Relaxed structures from a DFT study of these cases:
- bulk polar (Pca21) ZrO2; stress-free
- bulk bcc W; stress-free
- a shorted capacitor of polar (Pca21) ZrO2 (001) between W(110) electrodes; 6 cation planes thick, bcc W strained to fit the film, abrupt single-domain model

They can include metastable forms, forms that only their symmetry keeps from distorting, and reference structures, such as a clean host or a free molecule. Many lattices were held, and may come from another functional. Learned potentials proposed many of the starting structures, and made any amorphous part.

A periodic stack of film and electrode (72 O, 55 W and 36 Zr atoms), relaxed in r2SCAN+rVV10 with its third lattice vector free:
163
Lattice="5.2694 0 0 0 15.1772 0 1.7894 -2.5668 26.7298" pbc="T T T"
Zr 4.998 10.078 0.006
Zr 5.129 15.068 0.025
O 3.35 6.053 0.648
O 3.429 0.979 0.741
O 0.711 6.639 0.69
O 0.793 1.544 0.756
O 3.383 11.114 0.813
O 0.777 11.665 0.751
O 3.994 3.586 1.118
O 1.344 4.044 1.09
O 3.955 8.628 1.172
O 1.325 9.09 1.204
O 4.036 13.693 1.199
O 1.42 14.131 1.188
Zr 2.763 -0.059 2.512
Zr 5.374 2.614 2.478
Zr 2.725 5.004 2.452
Zr 5.36 7.677 2.496
Zr 2.725 10.036 2.528
Zr 5.399 12.695 2.509
O 4.536 0.93 3.218
O 1.889 1.636 3.207
O 4.504 5.966 3.161
O 1.875 6.685 3.179
O 4.522 11.02 3.235
O 1.89 11.73 3.247
O 3.787 3.615 3.707
O 1.158 4 3.707
O 3.795 8.653 3.746
O 3.807 13.73 3.749
O 1.17 14.108 3.741
O 1.157 9.039 3.755
Zr 5.061 -0.075 5.045
Zr 2.417 2.629 5.035
Zr 5.039 4.973 5.021
Zr 2.404 7.668 5.044
Zr 2.423 12.746 5.049
Zr 5.047 10.033 5.057
O 3.266 0.902 5.699
O 0.64 1.651 5.714
O 3.259 5.943 5.689
O 0.613 6.702 5.679
O 3.267 11.016 5.726
O 0.631 11.759 5.718
O 3.987 3.591 6.288
O 1.346 4.013 6.299
O 3.976 8.645 6.297
O 1.342 9.054 6.298
O 3.985 13.723 6.298
O 1.355 14.126 6.291
Zr 2.753 -0.064 7.571
Zr 5.402 2.629 7.583
Zr 2.765 4.981 7.581
Zr 5.38 7.663 7.574
Zr 2.746 10.022 7.572
Zr 5.38 12.738 7.559
O 4.573 0.866 8.183
O 1.934 1.683 8.209
O 4.571 5.906 8.181
O 1.933 6.741 8.163
O 4.533 11.005 8.217
O 1.893 11.762 8.211
O 3.817 8.638 8.839
O 1.179 9.072 8.843
O 3.825 13.702 8.85
O 1.195 14.121 8.82
O 3.853 3.575 8.857
O 1.219 4.029 8.894
Zr 5.045 -0.115 10.069
Zr 2.414 2.651 10.128
Zr 5.039 4.979 10.125
Zr 2.37 7.721 10.095
Zr 5.017 10.046 10.099
Zr 2.395 12.687 10.077
O 3.219 5.945 10.599
O 5.865 6.745 10.601
O 3.298 0.894 10.657
O 5.91 1.657 10.65
O 3.199 10.952 10.686
O 5.848 11.76 10.741
O 3.904 3.661 11.424
O 3.928 8.627 11.413
O 1.24 9.124 11.427
O 3.904 13.751 11.438
O 1.32 14.021 11.359
O 1.274 3.953 11.561
Zr 2.663 -0.08 12.578
Zr 5.235 2.483 12.561
Zr 2.723 5.135 12.556
Zr 5.386 7.7 12.604
Zr 5.329 12.804 12.628
Zr 2.784 9.882 12.668
O 4.725 5.794 12.946
O 2.082 7.049 12.913
O 5.96 0.605 13.021
O 3.276 1.803 13.079
O 4.086 11.321 13.14
O 1.434 11.383 13.537
W 5.935 0.301 15.02
W 4.862 5.761 14.995
W 2.091 7.284 15
W 3.152 1.745 15.087
W 3.603 -1.042 15.216
W 4.414 8.63 15.2
W 1.486 9.986 15.195
W 4.025 11.389 15.185
W 1.281 12.77 15.192
W 5.478 3.109 15.329
W 2.558 4.465 15.309
W 2.11 -0.348 17.34
W 6.406 5.211 17.344
W 3.527 6.558 17.318
W 5.916 7.905 17.302
W 3.027 9.3 17.342
W 4.511 1.005 17.363
W 1.631 2.354 17.361
W 4.018 3.784 17.362
W 5.444 10.699 17.363
W 2.571 12.057 17.375
W 4.993 13.452 17.355
W 3.076 1.704 19.533
W 5.476 3.088 19.541
W 2.593 4.468 19.521
W 4.978 5.862 19.502
W 2.107 7.251 19.513
W 4.491 8.619 19.537
W 3.521 -1.045 19.553
W 5.925 0.323 19.55
W 1.602 9.982 19.562
W 4.003 11.372 19.576
W 6.393 12.749 19.573
W 2.094 -0.34 21.745
W 4.045 3.772 21.704
W 6.465 5.15 21.694
W 3.563 6.532 21.698
W 5.934 7.912 21.728
W 4.924 -1.734 21.767
W 4.497 1.02 21.757
W 1.635 2.393 21.762
W 3.063 9.318 21.792
W 5.422 10.652 21.813
W 2.521 12.046 21.77
W 5.026 5.724 23.773
W 2.235 7.252 23.814
W 3.311 -1.027 23.937
W 3.15 1.841 23.915
W 5.491 3.154 23.866
W 2.573 4.46 23.946
W 3.904 11.437 23.925
W 6.239 12.819 23.863
W 5.88 0.219 23.983
W 4.668 8.447 23.992
W 1.663 9.794 24.008
O 2.435 0.536 25.304
O 5.031 1.641 25.332
O 5.364 11.743 25.429
O 2.395 5.987 25.467
O 4.967 6.854 25.499
O 2.622 10.874 25.522
Zr 4.215 -0.002 26.709
Zr 6.801 2.472 26.68
Zr 4.151 5.177 26.677
Zr 4.283 10.151 26.708
